Relaxed structures from a DFT study of a C dangling bond (backed by three C, a C on a Si site of the top layer) near the interface of SiO2 on the polar faces of 4H-SiC (model 4)

They can include metastable forms and reference structures, such as a clean host or a free molecule. Learned potentials proposed many of the starting structures, and made any amorphous part.

A reaction's end (C92H9O62SSi118, net moment 1 μB), relaxed in r2SCAN:
282
Lattice="11.0972 0 0 -0.4268 11.089 0 -0.2095 -0.4619 25.8273" pbc="T T T"
C 8.886 4.107 0.648
C 10.213 9.207 0.551
C 1.646 0.384 0.703
C 9.737 1.113 0.713
C 6.714 1.909 0.684
C 0.765 3.321 0.701
C 7.177 9.958 0.689
C 4.181 10.656 0.737
C 3.77 2.565 0.822
C 5.92 4.707 0.805
C 2.946 5.524 0.769
C -0.045 6.269 0.753
C 8.044 7.024 0.789
C 5.071 7.727 0.819
C 2.182 8.55 0.756
Si 6.314 0.145 1.254
Si 0.351 1.599 1.334
Si 8.45 2.361 1.295
Si 2.48 3.807 1.347
Si 10.595 4.559 1.335
Si 1.678 6.777 1.295
Si 9.768 7.511 1.302
Si 0.804 9.738 1.302
Si 8.92 10.45 1.256
Si 3.349 0.832 1.368
Si 7.627 5.295 1.367
Si 4.644 5.997 1.355
Si 6.769 8.23 1.378
Si 5.445 3.048 1.509
Si 3.841 8.961 1.507
C 6.346 0.12 3.192
C 0.361 1.59 3.225
C 8.468 2.339 3.208
C 2.488 3.804 3.247
C 10.601 4.548 3.229
C 1.66 6.78 3.21
C 9.762 7.515 3.21
C 0.793 9.716 3.207
C 8.91 10.453 3.179
C 3.352 0.837 3.258
C 5.474 3.051 3.342
C 7.622 5.285 3.256
C 4.653 6.009 3.257
C 6.773 8.248 3.261
C 3.807 8.977 3.34
Si 9.748 1.095 3.833
Si -0.056 6.282 3.838
Si 10.181 9.229 3.841
Si 7.199 9.977 3.84
Si 1.639 0.353 3.856
Si 6.776 1.824 3.878
Si 3.756 2.564 3.901
Si 0.78 3.315 3.859
Si 8.901 4.053 3.865
Si 5.922 4.79 3.902
Si 2.929 5.533 3.855
Si 8.059 7.015 3.865
Si 5.082 7.734 3.906
Si 2.073 8.489 3.873
Si 4.225 10.717 3.886
C 1.639 0.355 5.745
C 9.745 1.094 5.732
C 0.78 3.311 5.745
C 2.924 5.532 5.742
C -0.064 6.273 5.731
C 10.177 9.233 5.734
C 7.194 9.976 5.739
C 6.773 1.829 5.767
C 3.769 2.568 5.774
C 8.899 4.047 5.753
C 5.919 4.79 5.777
C 8.05 7.01 5.753
C 5.069 7.744 5.779
C 2.066 8.491 5.755
C 4.217 10.714 5.768
Si 8.048 0.6 6.393
Si 5.063 1.342 6.404
Si 2.059 2.085 6.383
Si 10.174 2.815 6.385
Si 7.198 3.554 6.4
Si 4.204 4.297 6.382
Si 1.213 5.038 6.364
Si 9.328 5.774 6.375
Si 6.342 6.513 6.4
Si 3.352 7.255 6.381
Si 0.357 7.998 6.373
Si 8.469 8.74 6.373
Si 5.493 9.478 6.396
Si 2.501 10.218 6.381
Si 10.599 10.957 6.371
C 11.025 -0.125 8.264
C 8.04 0.601 8.29
C 5.061 1.337 8.298
C 2.061 2.093 8.269
C 10.172 2.813 8.29
C 7.196 3.554 8.299
C 4.205 4.291 8.264
C 1.213 5.036 8.25
C 9.32 5.772 8.268
C 6.327 6.512 8.284
C 3.349 7.252 8.268
C 0.353 7.999 8.266
C 8.461 8.738 8.267
C 5.487 9.477 8.298
C 2.499 10.218 8.274
Si 1.643 0.37 8.879
Si 9.739 1.088 8.924
Si 6.765 1.833 8.931
Si 3.773 2.571 8.89
Si 0.78 3.325 8.902
Si 8.904 4.052 8.924
Si 5.904 4.782 8.904
Si 2.923 5.517 8.873
Si -0.067 6.261 8.876
Si 8.032 7.006 8.883
Si 5.05 7.75 8.91
Si 2.07 8.485 8.88
Si 10.167 9.241 8.879
Si 7.195 9.971 8.925
Si 4.202 10.701 8.93
C 1.642 0.38 10.748
C 2.926 5.502 10.742
C -0.063 6.26 10.749
C 9.725 1.085 10.828
C 6.76 1.835 10.83
C 3.772 2.562 10.766
C 0.775 3.332 10.799
C 8.905 4.057 10.829
C 5.894 4.776 10.791
C 8.023 7.004 10.752
C 5.044 7.751 10.805
C 2.068 8.477 10.755
C 10.169 9.245 10.754
C 7.193 9.974 10.828
C 4.198 10.695 10.842
Si 9.748 7.502 11.317
Si 0.795 9.736 11.334
Si 3.342 0.861 11.426
Si 0.343 1.598 11.39
Si 5.454 3.051 11.436
Si 2.502 3.78 11.405
Si 7.596 5.279 11.413
Si 4.61 6.016 11.395
Si 1.654 6.733 11.352
Si 6.763 8.246 11.42
Si 6.34 0.113 11.478
Si 8.461 2.341 11.479
Si 10.609 4.575 11.483
Si 3.744 8.96 11.464
Si 8.901 10.437 11.498
C 9.742 7.499 13.133
C 0.314 1.603 13.238
C 1.693 6.671 13.2
C 0.837 9.775 13.165
C 2.629 3.635 13.336
C 7.553 5.266 13.299
C 4.588 6.021 13.271
C 6.773 8.244 13.309
C 6.341 0.118 13.387
C 3.374 1.028 13.387
C 8.426 2.362 13.398
C 5.265 2.997 13.381
C 3.721 8.959 13.425
C 10.638 4.598 13.482
C 8.912 10.408 13.514
C 3.755 2.558 13.62
Si 1.597 0.39 13.849
Si 8.091 7.011 13.812
Si 5.797 4.771 13.909
Si 2.93 5.44 13.902
Si -0.009 6.467 13.93
Si 5.084 7.707 13.916
Si 1.892 8.412 13.914
Si 10.341 9.098 13.924
Si 9.735 1.108 13.975
Si 6.707 1.863 14.032
Si 0.826 3.259 13.953
Si 8.854 4.11 14.024
Si 4.189 10.722 13.954
Si 7.146 9.934 14.057
C 0.369 8.011 15.14
O 8.433 6.994 15.421
O 1.231 0.296 15.458
O 5.653 4.918 15.539
O 2.831 5.393 15.541
O 5.398 7.53 15.526
O 9.928 1.244 15.603
O 0.769 2.986 15.584
O 4.292 10.506 15.586
O 6.893 1.988 15.662
H 3.574 2.334 15.664
O 8.622 4.37 15.653
O 6.834 9.887 15.704
Si 0.354 1.503 16.163
H 0.368 8.082 16.22
H 3.547 0.557 16.471
Si 8.472 5.771 16.49
Si 5.629 6.243 16.502
Si 5.511 10.204 16.624
S 3.22 1.791 16.857
Si 2.927 5.561 17.153
Si 6.774 1.896 17.28
O 7.06 6.055 17.294
O 9.804 5.802 17.396
O 6.197 0.418 17.535
O 1.464 6.169 17.529
O 4.321 6.368 17.452
O 0.336 1.423 17.747
O 5.76 3.043 17.778
O 4.947 9.208 17.793
O 3.266 4.251 18.043
O 8.101 1.93 18.24
Si -0.004 6.268 18.236
O -0.326 7.822 18.591
Si 4.552 3.524 18.748
Si 0.216 0.92 19.261
Si 4.602 9.683 19.322
O 10.481 10.425 19.251
O 3.946 -0.197 19.393
O 0.08 5.289 19.543
O 3.874 2.393 19.65
Si -0.012 8.991 19.668
Si 8.53 1.981 19.822
O 5.394 4.447 19.808
O 1.589 9.075 19.812
O 10.153 1.847 19.922
O 1.636 1.04 20.031
O 5.958 10.107 20.031
Si 3.248 1.029 20.184
O 2.277 6.53 20.232
O 4.04 8.449 20.218
O 7.909 3.389 20.381
Si 1.123 5.495 20.748
Si 2.547 8.077 20.653
O 8.02 0.775 20.797
Si 6.452 3.906 20.917
O 8.231 9.246 20.937
O 10.579 8.489 21.123
Si 7.088 10.366 21.113
O 1.849 4.189 21.38
O 5.829 2.59 21.622
O 8.59 6.737 21.75
O 3.662 1.04 21.767
Si 9.148 8.254 21.811
O 6.577 5.107 21.984
O 0.426 6.194 22.032
O 2.168 8.232 22.237
Si 4.578 2.141 22.521
O 6.569 10.077 22.624
Si 7.524 6.106 22.802
Si 2.457 4.376 22.891
O 3.779 3.483 22.957
Si 1.411 7.031 23.045
O 2.635 5.954 23.311
O 6.66 7.379 23.41
O 9.179 8.569 23.416
Si 6.261 8.947 23.747
O 5.205 1.523 23.893
O 8.293 5.191 23.939
O 7.653 2.557 24.045
O 4.652 9.023 23.951
O 2.975 -0.357 24.139
O 1.023 1.432 24.102
O 10.121 3.22 24.093
O 1.456 3.938 24.059
O -0.02 10.061 24.071
O 0.332 7.468 24.177
Si 10.376 8.68 24.515
Si 8.665 3.72 24.589
Si 1.481 -0.001 24.674
Si 0.483 2.841 24.68
Si 6.273 2.271 24.857
Si 3.473 9.616 24.871
O 7.046 9.479 25.064
O 5.738 3.83 25.214
O 2.459 8.318 25.195
H 9.53 0.66 25.44
H 2.773 5.07 25.506
H -0.261 5.791 25.486
H 7.794 6.565 25.527
H 3.626 2.115 25.555
H 4.803 7.271 25.554

A reaction's end (C92H9O62SSi118, net moment 1 μB), relaxed in r2SCAN:
282
Lattice="11.0972 0 0 -0.4268 11.089 0 -0.2095 -0.4619 25.8273" pbc="T T T"
C 10.215 9.208 0.549
C 8.887 4.112 0.647
C 1.648 0.387 0.705
C 9.739 1.117 0.714
C 6.715 1.913 0.685
C 0.765 3.324 0.705
C 7.178 9.96 0.682
C 4.182 10.659 0.737
C 3.77 2.568 0.825
C 5.921 4.711 0.808
C 2.947 5.527 0.772
C -0.043 6.273 0.755
C 8.046 7.027 0.788
C 5.071 7.73 0.82
C 2.183 8.554 0.759
Si 6.316 0.147 1.255
Si 0.353 1.602 1.34
Si 8.453 2.364 1.298
Si 10.597 4.563 1.339
Si 1.68 6.781 1.3
Si 9.77 7.514 1.305
Si 0.806 9.741 1.307
Si 8.921 10.453 1.255
Si 3.35 0.835 1.373
Si 2.481 3.811 1.353
Si 7.628 5.298 1.37
Si 4.644 6.001 1.359
Si 6.77 8.233 1.379
Si 5.446 3.051 1.513
Si 3.842 8.964 1.51
C 6.348 0.123 3.192
C 0.363 1.593 3.229
C 8.47 2.343 3.209
C 10.603 4.552 3.232
C 1.662 6.784 3.214
C 9.765 7.518 3.212
C 0.795 9.72 3.21
C 8.912 10.455 3.178
C 3.354 0.841 3.261
C 5.476 3.054 3.345
C 2.49 3.808 3.251
C 7.624 5.288 3.259
C 4.654 6.012 3.26
C 6.774 8.251 3.261
C 3.808 8.98 3.343
Si 9.75 1.098 3.837
Si -0.053 6.286 3.844
Si 10.184 9.233 3.846
Si 7.202 9.98 3.843
Si 1.641 0.356 3.863
Si 6.779 1.827 3.881
Si 3.757 2.568 3.907
Si 0.783 3.319 3.866
Si 8.903 4.056 3.87
Si 5.923 4.793 3.906
Si 2.93 5.537 3.862
Si 8.061 7.019 3.869
Si 5.083 7.737 3.911
Si 2.074 8.492 3.879
Si 4.227 10.721 3.892
C 9.749 1.097 5.737
C 2.925 5.537 5.748
C -0.06 6.278 5.737
C 10.181 9.237 5.738
C 7.198 9.979 5.741
C 1.642 0.358 5.751
C 6.776 1.832 5.768
C 3.77 2.573 5.78
C 0.783 3.314 5.751
C 8.902 4.051 5.756
C 5.92 4.793 5.779
C 8.053 7.014 5.755
C 5.07 7.748 5.782
C 2.068 8.496 5.76
C 4.218 10.719 5.772
Si 8.051 0.604 6.397
Si 5.066 1.347 6.406
Si 2.06 2.086 6.394
Si 10.178 2.818 6.392
Si 7.2 3.558 6.403
Si 4.204 4.304 6.389
Si 1.216 5.041 6.374
Si 9.332 5.778 6.381
Si 6.345 6.517 6.401
Si 3.351 7.26 6.392
Si 0.36 8.003 6.385
Si 8.474 8.745 6.379
Si 5.496 9.482 6.399
Si 2.502 10.221 6.391
Si 10.603 10.96 6.38
C -0.068 -0.122 8.274
C 8.045 0.606 8.295
C 5.065 1.346 8.298
C 2.062 2.092 8.282
C 10.176 2.816 8.295
C 7.199 3.56 8.299
C 4.203 4.3 8.271
C 1.215 5.038 8.26
C 9.326 5.776 8.272
C 6.331 6.515 8.28
C 3.347 7.259 8.279
C 0.358 8.004 8.278
C 8.469 8.744 8.273
C 5.491 9.482 8.296
C 2.501 10.221 8.283
Si 1.644 0.366 8.9
Si 9.744 1.091 8.933
Si 6.77 1.839 8.932
Si 3.776 2.577 8.892
Si 0.783 3.327 8.914
Si 8.908 4.056 8.926
Si 5.906 4.788 8.905
Si 2.92 5.527 8.89
Si -0.06 6.267 8.89
Si 8.035 7.01 8.883
Si 5.053 7.753 8.909
Si 2.071 8.492 8.91
Si 10.176 9.246 8.899
Si 7.199 9.973 8.927
Si 4.206 10.708 8.929
C 8.025 7.007 10.747
C 1.645 0.374 10.776
C 9.733 1.087 10.838
C 6.768 1.843 10.834
C 3.775 2.572 10.768
C 0.778 3.333 10.813
C 8.909 4.06 10.829
C 5.895 4.78 10.792
C 2.917 5.514 10.764
C -0.056 6.267 10.761
C 5.051 7.752 10.791
C 2.075 8.489 10.787
C 10.18 9.251 10.777
C 7.197 9.977 10.826
C 4.204 10.709 10.826
Si 9.75 7.506 11.32
Si 3.35 0.867 11.414
Si 0.351 1.596 11.41
Si 5.455 3.055 11.429
Si 2.506 3.785 11.411
Si 7.601 5.285 11.402
Si 4.609 6.028 11.39
Si 1.652 6.757 11.406
Si 6.763 8.247 11.415
Si 0.805 9.73 11.41
Si 6.343 0.116 11.468
Si 8.473 2.342 11.482
Si 10.61 4.583 11.489
Si 3.77 8.973 11.477
Si 8.902 10.437 11.511
C 9.732 7.497 13.123
C 3.385 1.01 13.341
C 0.326 1.601 13.268
C 2.612 3.655 13.328
C 7.557 5.268 13.287
C 4.588 6.033 13.266
C 1.679 6.69 13.26
C 6.78 8.24 13.303
C 0.839 9.777 13.265
C 6.351 0.133 13.374
C 8.451 2.358 13.413
C 5.295 3.01 13.367
C 3.792 8.984 13.372
C 10.621 4.601 13.469
C 8.898 10.409 13.515
C 3.755 2.551 13.74
Si 8.092 7.016 13.803
Si 1.632 0.396 13.871
Si 0.796 3.284 13.949
Si 5.813 4.799 13.871
Si 2.916 5.473 13.893
Si 5.082 7.73 13.895
Si 4.202 10.707 13.914
Si 9.754 1.084 13.986
Si 6.737 1.857 14.006
Si 8.856 4.113 14.013
Si -0.038 6.482 13.969
Si 10.315 9.074 13.975
Si 7.136 9.934 14.039
Si 1.899 8.414 14.145
C 0.188 7.956 15.198
O 8.363 6.978 15.424
O 1.486 0.507 15.527
O 5.654 4.91 15.523
O 2.852 5.337 15.541
O 5.373 7.523 15.52
O 10.002 1.16 15.631
S 3.642 2.516 15.613
O 0.736 3.051 15.601
O 8.603 4.355 15.644
O 4.253 10.663 15.583
O 6.884 1.977 15.655
O 6.773 9.883 15.683
H 4.335 1.365 15.827
H 4.662 3.374 15.857
Si 0.395 1.551 16.171
H 0.251 8.037 16.272
Si 8.447 5.755 16.482
Si 5.615 6.248 16.495
Si 5.456 10.211 16.597
Si 2.904 5.547 17.144
Si 6.757 1.87 17.266
O 7.032 6.022 17.301
O 9.764 5.762 17.408
O 6.182 0.4 17.544
O 1.44 6.135 17.522
O 4.31 6.327 17.462
O 5.617 2.944 17.7
O 4.889 9.2 17.75
O 0.522 1.485 17.759
O 3.239 4.189 17.986
O 8.062 1.974 18.226
Si -0.033 6.231 18.227
O -0.363 7.776 18.601
Si 4.505 3.501 18.747
Si 0.242 0.894 19.233
O 10.501 10.403 19.154
Si 4.588 9.631 19.299
O 3.939 -0.254 19.43
O 3.79 2.296 19.495
O 0.066 5.245 19.532
Si -0.015 8.971 19.631
Si 8.518 1.965 19.803
O 5.388 4.385 19.78
O 1.588 9.024 19.758
O 10.137 1.797 19.855
O 5.966 10.026 19.99
O 1.608 0.966 20.099
Si 3.224 0.976 20.187
O 2.269 6.482 20.213
O 4.038 8.383 20.18
O 7.92 3.376 20.381
Si 2.538 8.034 20.616
Si 1.103 5.465 20.738
O 7.973 0.759 20.751
Si 6.461 3.892 20.909
O 8.248 9.26 20.928
O -0.509 8.52 21.11
Si 7.07 10.341 21.085
O 1.831 4.164 21.383
O 5.817 2.583 21.6
O 8.596 6.75 21.738
O 3.662 1.068 21.754
Si 9.161 8.267 21.804
O 6.582 5.118 21.943
O 0.41 6.187 22.011
O 2.16 8.216 22.197
Si 4.578 2.151 22.525
O 6.549 10.065 22.598
Si 7.526 6.111 22.784
O 3.787 3.5 22.945
Si 2.45 4.372 22.89
Si 1.398 7.029 23.02
O 2.622 5.953 23.29
O 6.655 7.378 23.392
O 9.183 8.578 23.408
Si 6.253 8.945 23.738
O 5.209 1.534 23.89
O 8.285 5.188 23.919
O 4.645 9.022 23.948
O 7.652 2.562 24.041
O 2.977 -0.351 24.136
O 1.02 1.434 24.103
O 10.124 3.228 24.091
O 1.463 3.934 24.066
O -0.014 10.063 24.07
O 0.33 7.469 24.157
Si 10.378 8.684 24.513
Si 8.666 3.725 24.587
Si 1.482 0.002 24.678
Si 0.482 2.842 24.687
Si 6.276 2.276 24.862
Si 3.471 9.619 24.874
O 7.041 9.478 25.053
O 5.741 3.835 25.215
O 2.453 8.324 25.195
H 9.534 0.666 25.441
H 2.774 5.074 25.509
H -0.257 5.794 25.487
H 7.797 6.566 25.526
H 3.625 2.118 25.558
H 4.802 7.273 25.555

A reaction's end (C92H9O62SSi118, net moment 1 μB), relaxed in r2SCAN:
282
Lattice="11.0972 0 0 -0.4268 11.089 0 -0.2095 -0.4619 25.8273" pbc="T T T"
C 8.888 4.112 0.649
C 10.215 9.209 0.552
C 1.648 0.387 0.704
C 9.739 1.116 0.713
C 6.716 1.913 0.684
C 0.766 3.324 0.703
C 7.179 9.961 0.688
C 4.183 10.659 0.737
C 3.77 2.568 0.822
C 5.922 4.711 0.807
C 2.947 5.527 0.77
C -0.044 6.272 0.754
C 8.045 7.027 0.789
C 5.072 7.73 0.819
C 2.184 8.554 0.756
Si 6.316 0.148 1.254
Si 0.352 1.602 1.336
Si 8.452 2.365 1.296
Si 2.481 3.81 1.349
Si 10.597 4.562 1.337
Si 1.679 6.781 1.296
Si 9.769 7.514 1.304
Si 0.806 9.741 1.304
Si 8.921 10.454 1.257
Si 3.35 0.835 1.369
Si 7.628 5.298 1.369
Si 4.644 6.001 1.357
Si 6.77 8.233 1.379
Si 5.446 3.051 1.51
Si 3.842 8.965 1.507
C 6.346 0.123 3.192
C 0.36 1.592 3.226
C 8.467 2.342 3.208
C 2.487 3.806 3.248
C 10.6 4.551 3.23
C 1.659 6.783 3.211
C 9.761 7.517 3.211
C 0.793 9.718 3.207
C 8.909 10.455 3.179
C 3.352 0.84 3.258
C 5.473 3.054 3.343
C 7.621 5.288 3.258
C 4.652 6.011 3.258
C 6.772 8.251 3.261
C 3.806 8.979 3.34
Si 9.747 1.098 3.834
Si -0.057 6.284 3.84
Si 10.18 9.232 3.842
Si 7.198 9.98 3.841
Si 1.638 0.355 3.857
Si 6.775 1.827 3.879
Si 3.755 2.567 3.903
Si 0.779 3.318 3.861
Si 8.9 4.055 3.866
Si 5.921 4.792 3.904
Si 2.928 5.535 3.857
Si 8.058 7.018 3.866
Si 5.081 7.736 3.908
Si 2.072 8.491 3.874
Si 4.224 10.72 3.888
C 1.637 0.357 5.746
C 9.743 1.096 5.733
C 0.777 3.313 5.746
C 2.921 5.535 5.744
C -0.066 6.276 5.733
C 10.174 9.235 5.734
C 7.191 9.978 5.74
C 6.77 1.831 5.767
C 3.766 2.57 5.775
C 8.896 4.049 5.754
C 5.917 4.792 5.778
C 8.047 7.012 5.754
C 5.066 7.746 5.779
C 2.063 8.494 5.756
C 4.214 10.716 5.768
Si 8.045 0.602 6.394
Si 5.06 1.344 6.405
Si 2.056 2.087 6.385
Si 10.171 2.817 6.387
Si 7.195 3.556 6.402
Si 4.2 4.3 6.384
Si 1.21 5.04 6.367
Si 9.325 5.776 6.377
Si 6.339 6.516 6.401
Si 3.349 7.257 6.383
Si 0.354 8 6.375
Si 8.466 8.742 6.375
Si 5.49 9.48 6.398
Si 2.498 10.22 6.383
Si 10.596 10.959 6.372
C 11.02 -0.124 8.266
C 8.036 0.603 8.291
C 5.055 1.339 8.299
C 2.056 2.095 8.271
C 10.167 2.815 8.29
C 7.191 3.556 8.3
C 4.2 4.293 8.265
C 1.208 5.038 8.252
C 9.315 5.774 8.269
C 6.322 6.514 8.285
C 3.344 7.254 8.27
C 0.349 8 8.268
C 8.456 8.74 8.269
C 5.482 9.479 8.299
C 2.494 10.22 8.275
Si 1.637 0.372 8.882
Si 9.734 1.089 8.925
Si 6.759 1.834 8.931
Si 3.768 2.573 8.892
Si 0.775 3.326 8.905
Si 8.9 4.054 8.925
Si 5.899 4.784 8.905
Si 2.919 5.519 8.875
Si -0.071 6.263 8.878
Si 8.027 7.008 8.885
Si 5.045 7.752 8.913
Si 2.066 8.488 8.883
Si 10.162 9.243 8.881
Si 7.19 9.973 8.927
Si 4.197 10.703 8.932
C 2.92 5.504 10.744
C 1.634 0.382 10.751
C 9.718 1.087 10.83
C 6.752 1.835 10.828
C 3.765 2.564 10.766
C 0.768 3.332 10.801
C 8.899 4.059 10.83
C 5.888 4.778 10.791
C -0.069 6.26 10.752
C 8.017 7.005 10.754
C 5.038 7.754 10.808
C 2.063 8.48 10.758
C 10.163 9.246 10.757
C 7.186 9.975 10.829
C 4.191 10.697 10.842
Si 9.742 7.503 11.32
Si 0.789 9.739 11.338
Si 3.334 0.863 11.43
Si 0.336 1.599 11.395
Si 5.447 3.053 11.437
Si 2.495 3.781 11.408
Si 7.589 5.28 11.415
Si 4.604 6.018 11.397
Si 1.649 6.736 11.354
Si 6.757 8.247 11.422
Si 6.332 0.114 11.479
Si 8.452 2.343 11.476
Si 10.604 4.574 11.487
Si 3.739 8.964 11.47
Si 8.894 10.437 11.499
C 9.736 7.499 13.136
C 0.302 1.603 13.247
C 1.686 6.672 13.202
C 0.83 9.777 13.171
C 2.622 3.635 13.338
C 7.546 5.267 13.301
C 4.582 6.022 13.273
C 6.765 8.243 13.312
C 6.33 0.119 13.387
C 3.364 1.032 13.385
C 8.413 2.364 13.393
C 5.255 2.997 13.381
C 3.715 8.965 13.436
C 10.633 4.596 13.491
C 8.902 10.407 13.514
C 3.745 2.558 13.609
Si 8.084 7.011 13.814
Si 1.592 0.393 13.86
Si 5.788 4.768 13.91
Si 2.923 5.439 13.898
Si -0.015 6.467 13.932
Si 5.076 7.708 13.92
Si 1.886 8.413 13.918
Si 10.335 9.098 13.927
Si 9.713 1.108 13.964
Si 6.692 1.864 14.028
Si 0.826 3.257 13.96
Si 8.845 4.109 14.023
Si 4.176 10.734 13.969
Si 7.134 9.935 14.057
C 0.363 8.009 15.144
O 8.43 6.987 15.424
O 1.183 0.288 15.465
O 5.648 4.917 15.541
O 2.825 5.404 15.538
O 5.388 7.528 15.532
O 9.871 1.247 15.607
O 0.769 2.963 15.596
O 4.29 10.539 15.601
O 6.891 1.978 15.657
O 8.613 4.361 15.654
O 6.826 9.883 15.703
Si 0.292 1.49 16.145
H 0.36 8.077 16.225
Si 8.467 5.763 16.492
Si 5.626 6.24 16.504
S 3.453 1.617 16.625
Si 5.507 10.212 16.626
H 3.053 0.438 17.103
Si 2.932 5.546 17.146
Si 6.79 1.89 17.273
H 2.525 2.296 17.297
O 7.056 6.051 17.298
O 9.8 5.783 17.398
O 1.465 6.133 17.541
O 4.319 6.356 17.463
O 6.235 0.407 17.555
O 0.401 1.429 17.732
O 5.789 3.046 17.781
O 4.937 9.207 17.788
O 3.287 4.212 18.003
O 8.128 1.94 18.219
Si -0.007 6.245 18.239
O -0.325 7.801 18.59
Si 4.576 3.523 18.741
Si 0.234 0.906 19.246
O 10.505 10.412 19.218
Si 4.618 9.651 19.329
O 3.97 -0.229 19.447
O 3.883 2.361 19.587
O 0.071 5.271 19.551
Si 0.002 8.976 19.654
Si 8.539 1.978 19.803
O 5.392 4.446 19.814
O 1.604 9.052 19.788
O 10.164 1.826 19.9
O 1.652 1.026 20.019
O 5.988 10.049 20.025
Si 3.265 1.02 20.184
O 2.273 6.508 20.232
O 4.053 8.408 20.211
O 7.919 3.386 20.367
Si 2.554 8.055 20.643
O 8.008 0.776 20.772
Si 1.116 5.481 20.754
Si 6.466 3.906 20.912
O 8.271 9.271 20.943
O -0.496 8.488 21.117
Si 7.102 10.362 21.107
O 1.846 4.178 21.388
O 5.837 2.59 21.612
O 8.598 6.747 21.742
O 3.656 1.075 21.769
Si 9.17 8.26 21.811
O 6.596 5.108 21.976
O 0.423 6.187 22.037
O 2.169 8.226 22.224
Si 4.588 2.159 22.523
O 6.579 10.079 22.618
Si 7.534 6.114 22.796
Si 2.465 4.378 22.895
O 3.802 3.509 22.954
Si 1.412 7.032 23.042
O 2.635 5.957 23.31
O 6.664 7.383 23.402
O 9.19 8.568 23.416
Si 6.266 8.951 23.744
O 5.213 1.534 23.891
O 8.301 5.2 23.936
O 4.656 9.032 23.948
O 7.658 2.566 24.044
O 2.979 -0.35 24.138
O 1.017 1.432 24.102
O 10.129 3.234 24.092
O 1.474 3.931 24.067
O -0.012 10.06 24.071
O 0.339 7.469 24.177
Si 10.383 8.681 24.518
Si 8.671 3.73 24.589
Si 1.484 0.002 24.676
Si 0.486 2.843 24.683
Si 6.28 2.279 24.859
Si 3.477 9.621 24.871
O 7.05 9.479 25.062
O 5.743 3.837 25.215
O 2.463 8.323 25.193
H 9.532 0.663 25.441
H 2.775 5.074 25.507
H -0.26 5.793 25.486
H 7.794 6.568 25.527
H 3.627 2.118 25.556
H 4.804 7.273 25.554
